Relaxed structures from a DFT study of Ir(CH2CHCH2)2(CH2CCH2) adsorbed on Si-terminated IrSi(011) (axes b < a < c)

They can include metastable forms and reference structures, such as a clean host or a free molecule. Learned potentials proposed many of the starting structures, and made any amorphous part.

A slab (C9H14Ir49Si48), relaxed in rev-vdW-DF2 with the first 48 atoms held:
120
Lattice="13.176 0 0 -5.5698 11.9409 0 0 0 25" pbc="T T F"
Si 6.923 2.416 6
Si -0.296 2.818 6
Si 2.237 5.401 6
Si 8.194 5.803 6
Si -2.449 8.386 6
Si 3.507 8.788 6
Si 6.04 11.371 6
Si -1.179 11.774 6
Ir 0.398 0.6 6.788
Ir 4.62 2.107 6.788
Ir 8.888 3.585 6.788
Ir -0.066 5.092 6.788
Ir 4.201 6.571 6.788
Ir 8.423 8.078 6.788
Ir -0.485 9.556 6.788
Ir 3.737 11.063 6.788
Ir 6.696 0.194 7.05
Ir 10.963 1.672 7.05
Ir 2.009 3.179 7.05
Ir 6.277 4.657 7.05
Ir -2.677 6.164 7.05
Ir 1.59 7.643 7.05
Ir 5.812 9.15 7.05
Ir -3.096 10.628 7.05
Si 2.703 0.961 7.837
Si 8.66 1.364 7.837
Si 11.193 3.947 7.837
Si 3.973 4.349 7.837
Si 6.506 6.932 7.837
Si -0.713 7.334 7.837
Si 1.82 9.917 7.837
Si 7.777 10.319 7.837
Si 12.434 0.724 8.916
Si 5.215 1.126 8.916
Si 7.747 3.709 8.916
Si 0.528 4.111 8.916
Si 3.061 6.694 8.916
Si 9.018 7.096 8.916
Si -1.625 9.68 8.916
Si 4.331 10.082 8.916
Ir 10.131 0.415 9.704
Ir 1.222 1.894 9.704
Ir 5.444 3.401 9.704
Ir 9.712 4.879 9.704
Ir 0.758 6.386 9.704
Ir 5.025 7.864 9.704
Ir -3.929 9.371 9.704
Ir 0.339 10.849 9.704
Ir 7.518 1.502 9.887
Ir -1.38 2.976 9.912
Ir 2.834 4.484 9.909
Ir 7.113 5.949 9.906
Ir 2.427 8.934 9.887
Ir 6.629 10.451 9.893
Ir -2.265 11.918 9.942
Ir -1.839 7.484 9.998
Si 3.51 2.27 10.709
Si 9.501 2.64 10.717
Si -1.168 5.25 10.747
Si 4.818 5.624 10.728
Si 7.308 8.242 10.693
Si 0.146 8.642 10.717
Si 2.624 11.223 10.685
Si -4.558 11.588 10.71
Si 0.068 2.089 11.875
Si 6.107 2.444 11.868
Si 8.579 5.068 11.873
Si 1.413 5.433 11.878
Si 3.866 8.031 11.859
Si -3.343 8.424 11.856
Si -0.786 10.965 11.917
Si 5.216 11.385 11.875
Ir 6.806 0.216 12.468
Ir 10.95 1.765 12.55
Ir 1.549 7.78 12.48
Ir 5.918 9.169 12.493
Ir 2.123 3.212 12.55
Ir 6.256 4.77 12.569
Ir 4.162 1.263 12.736
Ir -2.63 6.219 12.709
Ir 7.921 7.258 12.709
Ir 3.251 10.211 12.703
Ir -3.084 10.677 12.669
Ir 7.468 11.737 12.74
Ir 8.348 2.809 12.771
Ir -0.522 4.295 12.786
Ir 3.65 5.802 12.776
Ir -1.089 8.708 12.811
Si 1.826 0.983 13.337
Si 9.029 0.542 13.373
Si 4.38 3.544 13.391
Si 10.335 3.944 13.36
Si 5.615 6.982 13.413
Si -0.158 6.52 13.612
Si 0.974 9.919 13.599
Si 8.113 9.526 13.652
C -2.872 6.856 14.787
H 9.321 7.339 14.843
C -1.718 7.761 14.928
Ir -2.162 9.786 15.036
C -0.516 7.013 15.427
H 10.332 5.996 15.473
C 0.919 10.183 15.506
C 8.028 9.438 15.583
H -3.975 11.881 15.598
H 1.621 11.012 15.688
H 0.331 7.62 15.756
H 7.715 8.418 15.856
H 7.191 10.109 15.852
H 1.348 9.282 15.972
H -0.735 6.204 16.139
C -0.417 10.527 16.093
C -3.385 11.173 16.187
H -0.613 11.605 16.152
C -3.907 9.853 16.323
C -1.134 9.67 16.968
H -2.833 11.64 17.007
H -0.721 8.69 17.207
H -3.697 9.293 17.24
H -1.751 10.098 17.759

A slab (C9H14Ir49Si48), relaxed in rev-vdW-DF2 with the first 48 atoms held:
120
Lattice="13.176 0 0 -5.5698 11.9409 0 0 0 25" pbc="T T F"
Si 6.923 2.416 6
Si -0.296 2.818 6
Si 2.237 5.401 6
Si 8.194 5.803 6
Si -2.449 8.386 6
Si 3.507 8.788 6
Si 6.04 11.371 6
Si -1.179 11.774 6
Ir 0.398 0.6 6.788
Ir 4.62 2.107 6.788
Ir 8.888 3.585 6.788
Ir -0.066 5.092 6.788
Ir 4.201 6.571 6.788
Ir 8.423 8.078 6.788
Ir -0.485 9.556 6.788
Ir 3.737 11.063 6.788
Ir 6.696 0.194 7.05
Ir 10.963 1.672 7.05
Ir 2.009 3.179 7.05
Ir 6.277 4.657 7.05
Ir -2.677 6.164 7.05
Ir 1.59 7.643 7.05
Ir 5.812 9.15 7.05
Ir -3.096 10.628 7.05
Si 2.703 0.961 7.837
Si 8.66 1.364 7.837
Si 11.193 3.947 7.837
Si 3.973 4.349 7.837
Si 6.506 6.932 7.837
Si -0.713 7.334 7.837
Si 1.82 9.917 7.837
Si 7.777 10.319 7.837
Si 12.434 0.724 8.916
Si 5.215 1.126 8.916
Si 7.747 3.709 8.916
Si 0.528 4.111 8.916
Si 3.061 6.694 8.916
Si 9.018 7.096 8.916
Si -1.625 9.68 8.916
Si 4.331 10.082 8.916
Ir 10.131 0.415 9.704
Ir 1.222 1.894 9.704
Ir 5.444 3.401 9.704
Ir 9.712 4.879 9.704
Ir 0.758 6.386 9.704
Ir 5.025 7.864 9.704
Ir -3.929 9.371 9.704
Ir 0.339 10.849 9.704
Ir 7.521 1.493 9.891
Ir -1.38 2.968 9.906
Ir 2.85 4.505 9.937
Ir 7.112 5.958 9.905
Ir -1.862 7.462 9.897
Ir 2.438 8.942 9.897
Ir -2.256 11.925 9.906
Ir 6.633 10.448 9.989
Si 3.515 2.267 10.718
Si 9.5 2.643 10.722
Si -1.182 5.255 10.719
Si 4.819 5.656 10.728
Si 7.292 8.238 10.744
Si 0.125 8.626 10.686
Si 2.652 11.2 10.722
Si -4.531 11.602 10.718
Si 0.075 2.087 11.874
Si 6.111 2.434 11.864
Si 8.572 5.074 11.873
Si 1.368 5.446 11.882
Si 3.981 8.086 11.877
Si -3.258 8.412 11.854
Si -0.77 11.015 11.907
Si 5.205 11.371 11.906
Ir 6.841 0.222 12.467
Ir 2.148 3.237 12.546
Ir 6.243 4.771 12.508
Ir -2.545 6.196 12.545
Ir 1.569 7.74 12.486
Ir 10.931 1.771 12.557
Ir -3.077 10.752 12.556
Ir -0.525 4.26 12.727
Ir -1.033 8.749 12.704
Ir 7.488 11.791 12.749
Ir 4.176 1.285 12.763
Ir 8.345 2.833 12.767
Ir 3.65 5.895 12.815
Ir 7.97 7.267 12.754
Ir 5.912 9.245 12.822
Ir 3.211 10.169 12.85
Si 9.026 0.568 13.382
Si 1.84 1.016 13.385
Si 4.387 3.586 13.393
Si 10.328 3.992 13.403
Si 8.254 9.542 13.388
Si -0.327 6.57 13.616
Si 5.747 6.853 13.611
Si 0.874 9.948 13.581
H 1.882 5.24 14.587
Ir 2.931 7.918 14.811
C 5.523 9.494 15.029
H 4.93 10.411 15.079
C 1.708 6.021 15.337
C 4.863 8.24 15.3
C 0.249 6.367 15.453
C 0.812 10.185 15.469
C 5.735 7.108 15.55
H 6.485 9.604 15.551
H 2.956 10.629 15.698
H 0.556 11.232 15.701
H -0.301 5.522 15.909
H 6.756 7.352 15.881
H 0.072 9.521 15.939
C 2.211 9.851 15.872
H 5.328 6.223 16.039
H 3.613 5.48 16.081
H 0.044 7.268 16.052
C 2.783 6.174 16.232
C 2.522 8.82 16.772
H 2.648 6.497 17.264
H 1.692 8.303 17.259
H 3.438 8.87 17.366

A slab (C9H14Ir49Si48), relaxed in rev-vdW-DF2 with the first 48 atoms held:
120
Lattice="13.176 0 0 -5.5698 11.9409 0 0 0 25" pbc="T T F"
Si 6.923 2.416 6
Si -0.296 2.818 6
Si 2.237 5.401 6
Si 8.194 5.803 6
Si -2.449 8.386 6
Si 3.507 8.788 6
Si 6.04 11.371 6
Si -1.179 11.774 6
Ir 0.398 0.6 6.788
Ir 4.62 2.107 6.788
Ir 8.888 3.585 6.788
Ir -0.066 5.092 6.788
Ir 4.201 6.571 6.788
Ir 8.423 8.078 6.788
Ir -0.485 9.556 6.788
Ir 3.737 11.063 6.788
Ir 6.696 0.194 7.05
Ir 10.963 1.672 7.05
Ir 2.009 3.179 7.05
Ir 6.277 4.657 7.05
Ir -2.677 6.164 7.05
Ir 1.59 7.643 7.05
Ir 5.812 9.15 7.05
Ir -3.096 10.628 7.05
Si 2.703 0.961 7.837
Si 8.66 1.364 7.837
Si 11.193 3.947 7.837
Si 3.973 4.349 7.837
Si 6.506 6.932 7.837
Si -0.713 7.334 7.837
Si 1.82 9.917 7.837
Si 7.777 10.319 7.837
Si 12.434 0.724 8.916
Si 5.215 1.126 8.916
Si 7.747 3.709 8.916
Si 0.528 4.111 8.916
Si 3.061 6.694 8.916
Si 9.018 7.096 8.916
Si -1.625 9.68 8.916
Si 4.331 10.082 8.916
Ir 10.131 0.415 9.704
Ir 1.222 1.894 9.704
Ir 5.444 3.401 9.704
Ir 9.712 4.879 9.704
Ir 0.758 6.386 9.704
Ir 5.025 7.864 9.704
Ir -3.929 9.371 9.704
Ir 0.339 10.849 9.704
Ir -1.367 2.975 9.87
Ir 2.826 4.467 9.903
Ir 7.121 5.962 9.909
Ir -1.857 7.463 9.902
Ir 2.428 8.955 9.912
Ir 6.635 10.453 9.911
Ir -2.257 11.933 9.903
Ir 7.513 1.512 9.952
Si 9.528 2.655 10.649
Si -1.183 5.243 10.726
Si 4.822 5.625 10.67
Si 7.309 8.238 10.719
Si 0.125 8.622 10.71
Si 2.617 11.239 10.743
Si -4.564 11.609 10.701
Si 3.53 2.22 10.82
Si 0.074 2.099 11.849
Si 5.946 2.371 11.889
Si 8.585 5 11.908
Si 1.386 5.396 11.864
Si 3.871 8.073 11.879
Si -3.269 8.388 11.862
Si -0.814 11.095 11.873
Si 5.207 11.397 11.899
Ir 10.932 1.813 12.415
Ir 2.174 3.188 12.528
Ir 6.237 4.692 12.461
Ir -2.566 6.173 12.536
Ir 1.557 7.752 12.527
Ir -3.112 10.753 12.487
Ir 5.935 9.179 12.564
Ir 6.767 0.235 12.68
Ir 8.261 2.691 12.674
Ir 3.635 5.783 12.663
Ir -1.044 8.792 12.746
Ir -0.548 4.245 12.774
Ir 7.971 7.234 12.755
Ir 3.274 10.264 12.767
Ir 7.46 11.776 12.768
Ir 4.168 1.288 13.279
Si 5.631 6.912 13.307
Si 1.795 1.017 13.373
Si -0.336 6.54 13.388
Si 8.188 9.529 13.389
Si 0.945 9.926 13.384
Si 9.166 0.573 13.576
Si 10.303 3.909 13.559
Si 4.271 3.709 13.779
Ir 6.436 2.397 14.679
C 8.482 2.622 14.88
H -0.999 11.048 14.885
C 4.569 0.173 15.145
C 9.302 3.839 15.224
H 8.723 4.778 15.217
C 3.284 0.769 15.33
C 9.13 1.308 15.325
H 2.441 0.07 15.422
H 6.376 5.071 15.463
C 4.319 4.28 15.63
H 10.141 1.448 15.742
H 3.901 5.292 15.749
C 5.771 0.719 15.817
C 5.802 4.216 15.83
H 1.026 11.934 15.794
H 3.187 1.671 15.938
H 8.517 0.746 16.043
H 9.885 3.756 16.156
H 3.783 3.589 16.297
C 6.446 3.302 16.683
H 5.553 0.978 16.861
H 7.463 3.512 17.017
H 5.845 2.728 17.389

A slab (C9H14Ir49Si48), relaxed in rev-vdW-DF2 with the first 48 atoms held:
120
Lattice="13.176 0 0 -5.5698 11.9409 0 0 0 25" pbc="T T F"
Si 6.923 2.416 6
Si -0.296 2.818 6
Si 2.237 5.401 6
Si 8.194 5.803 6
Si -2.449 8.386 6
Si 3.507 8.788 6
Si 6.04 11.371 6
Si -1.179 11.774 6
Ir 0.398 0.6 6.788
Ir 4.62 2.107 6.788
Ir 8.888 3.585 6.788
Ir -0.066 5.092 6.788
Ir 4.201 6.571 6.788
Ir 8.423 8.078 6.788
Ir -0.485 9.556 6.788
Ir 3.737 11.063 6.788
Ir 6.696 0.194 7.05
Ir 10.963 1.672 7.05
Ir 2.009 3.179 7.05
Ir 6.277 4.657 7.05
Ir -2.677 6.164 7.05
Ir 1.59 7.643 7.05
Ir 5.812 9.15 7.05
Ir -3.096 10.628 7.05
Si 2.703 0.961 7.837
Si 8.66 1.364 7.837
Si 11.193 3.947 7.837
Si 3.973 4.349 7.837
Si 6.506 6.932 7.837
Si -0.713 7.334 7.837
Si 1.82 9.917 7.837
Si 7.777 10.319 7.837
Si 12.434 0.724 8.916
Si 5.215 1.126 8.916
Si 7.747 3.709 8.916
Si 0.528 4.111 8.916
Si 3.061 6.694 8.916
Si 9.018 7.096 8.916
Si -1.625 9.68 8.916
Si 4.331 10.082 8.916
Ir 10.131 0.415 9.704
Ir 1.222 1.894 9.704
Ir 5.444 3.401 9.704
Ir 9.712 4.879 9.704
Ir 0.758 6.386 9.704
Ir 5.025 7.864 9.704
Ir -3.929 9.371 9.704
Ir 0.339 10.849 9.704
Ir 7.51 1.497 9.887
Ir 11.795 2.956 9.912
Ir 2.836 4.488 9.903
Ir 7.117 5.961 9.911
Ir -1.858 7.473 9.885
Ir 2.42 8.924 9.893
Ir 6.65 10.482 9.946
Ir -2.257 11.928 9.886
Si 3.501 2.27 10.707
Si 9.493 2.652 10.711
Si -1.182 5.255 10.675
Si 4.828 5.62 10.732
Si 7.314 8.234 10.746
Si 0.128 8.603 10.719
Si 2.624 11.227 10.668
Si -4.566 11.628 10.716
Si 0.119 2.021 11.904
Si 6.127 2.438 11.874
Si 8.602 5.028 11.948
Si 1.445 5.409 11.883
Si 3.89 8.011 11.871
Si -3.305 8.411 11.909
Si -0.827 11.006 11.854
Si 5.163 11.381 11.89
Ir -3.166 10.748 12.422
Ir 6.819 0.194 12.485
Ir 10.952 1.773 12.54
Ir 2.149 3.18 12.546
Ir -2.542 6.194 12.484
Ir 5.937 9.161 12.541
Ir 6.28 4.764 12.571
Ir 1.558 7.736 12.56
Ir 3.253 10.184 12.645
Ir 4.182 1.253 12.712
Ir 8.351 2.766 12.743
Ir -0.523 4.228 12.667
Ir 3.678 5.793 12.786
Ir 7.982 7.251 12.788
Ir -1.048 8.784 12.754
Ir 7.38 11.763 12.903
Si 4.385 3.533 13.398
Si -0.329 6.509 13.37
Si 5.651 6.969 13.417
Si 0.939 9.947 13.383
Si 9.036 0.525 13.583
Si 1.953 0.917 13.574
Si 10.356 3.951 13.563
Si 8.201 9.543 13.638
H 0.039 3.247 14.925
Ir 11.76 0.986 15.035
C -5.342 11.64 15.093
C 1.547 0.406 15.362
C 7.865 10.175 15.447
H 3.899 10.741 15.365
C 3.592 11.798 15.439
C 10.424 3.981 15.46
H 6.877 9.746 15.671
H -3.239 11.654 15.712
C -0.458 2.727 15.762
H 9.398 3.827 15.835
H 10.729 4.993 15.79
H 2.54 11.834 15.774
H 1.479 1.235 16.075
C 11.346 2.95 16.058
H -4.585 9.912 16.233
C 10.052 0.653 16.311
H 0.21 2.515 16.604
H 9.576 1.547 16.72
C 11.244 0.154 16.94
H 5.848 11.017 16.968
H 11.098 2.728 17.102
H 11.642 0.693 17.807

A slab (C9H14Ir49Si48), relaxed in rev-vdW-DF2 with the first 48 atoms held:
120
Lattice="13.176 0 0 -5.5698 11.9409 0 0 0 25" pbc="T T F"
Si 6.923 2.416 6
Si -0.296 2.818 6
Si 2.237 5.401 6
Si 8.194 5.803 6
Si -2.449 8.386 6
Si 3.507 8.788 6
Si 6.04 11.371 6
Si -1.179 11.774 6
Ir 0.398 0.6 6.788
Ir 4.62 2.107 6.788
Ir 8.888 3.585 6.788
Ir -0.066 5.092 6.788
Ir 4.201 6.571 6.788
Ir 8.423 8.078 6.788
Ir -0.485 9.556 6.788
Ir 3.737 11.063 6.788
Ir 6.696 0.194 7.05
Ir 10.963 1.672 7.05
Ir 2.009 3.179 7.05
Ir 6.277 4.657 7.05
Ir -2.677 6.164 7.05
Ir 1.59 7.643 7.05
Ir 5.812 9.15 7.05
Ir -3.096 10.628 7.05
Si 2.703 0.961 7.837
Si 8.66 1.364 7.837
Si 11.193 3.947 7.837
Si 3.973 4.349 7.837
Si 6.506 6.932 7.837
Si -0.713 7.334 7.837
Si 1.82 9.917 7.837
Si 7.777 10.319 7.837
Si 12.434 0.724 8.916
Si 5.215 1.126 8.916
Si 7.747 3.709 8.916
Si 0.528 4.111 8.916
Si 3.061 6.694 8.916
Si 9.018 7.096 8.916
Si -1.625 9.68 8.916
Si 4.331 10.082 8.916
Ir 10.131 0.415 9.704
Ir 1.222 1.894 9.704
Ir 5.444 3.401 9.704
Ir 9.712 4.879 9.704
Ir 0.758 6.386 9.704
Ir 5.025 7.864 9.704
Ir -3.929 9.371 9.704
Ir 0.339 10.849 9.704
Ir 7.519 1.506 9.899
Ir -1.383 2.968 9.913
Ir 2.823 4.475 9.903
Ir 7.109 5.946 9.893
Ir -1.872 7.446 9.898
Ir 2.454 8.972 9.916
Ir -2.256 11.924 9.899
Ir 6.628 10.445 9.957
Si 0.137 8.619 10.634
Si 3.509 2.261 10.722
Si 4.812 5.618 10.696
Si 7.307 8.219 10.706
Si 2.625 11.256 10.699
Si -4.546 11.607 10.682
Si 9.513 2.63 10.751
Si -1.183 5.24 10.757
Si 3.955 7.953 11.841
Si 0.029 2.101 11.895
Si 6.105 2.394 11.876
Si 8.565 5.052 11.89
Si 1.363 5.399 11.923
Si -3.31 8.355 11.855
Si -0.788 11.001 11.897
Si 5.119 11.393 11.884
Ir 1.579 7.704 12.401
Ir 6.831 0.171 12.504
Ir 6.239 4.752 12.482
Ir -3.12 10.716 12.495
Ir 10.91 1.754 12.606
Ir 2.116 3.183 12.554
Ir -2.571 6.169 12.568
Ir -1.066 8.714 12.598
Ir 3.638 5.772 12.729
Ir 5.834 9.195 12.736
Ir 3.2 10.065 12.737
Ir 7.432 11.747 12.69
Ir 4.16 1.258 12.762
Ir 8.319 2.786 12.774
Ir -0.537 4.292 12.809
Ir 7.9 7.242 12.752
Si 1.798 0.961 13.353
Si 4.38 3.552 13.393
Si 10.296 3.957 13.433
Si 8.2 9.512 13.35
Si 8.964 0.558 13.628
Si -0.255 6.629 13.616
Si 0.833 9.897 13.567
Si 5.623 6.869 13.655
C 5.333 9.964 14.694
C 3.855 10.197 14.727
Ir 2.864 8.346 14.827
H 5.853 10.934 14.797
C 3.455 11.533 15.325
C 0.38 9.598 15.417
C 0.19 6.974 15.455
H 5.712 9.301 15.481
H -0.723 9.602 15.514
C 5.446 6.762 15.57
H 2.421 11.563 15.697
H 5.732 5.721 15.797
H 0.739 6.087 15.822
C 0.995 8.254 15.789
H -0.75 7.011 16.046
C 4.049 7.034 16.067
H 6.186 7.419 16.056
H 0.777 10.392 16.067
H 4.145 11.891 16.105
H 3.425 6.137 16.181
C 3.691 8.191 16.812
H 1.188 8.228 16.873
H 4.46 8.934 17.034
H 2.912 8.123 17.575
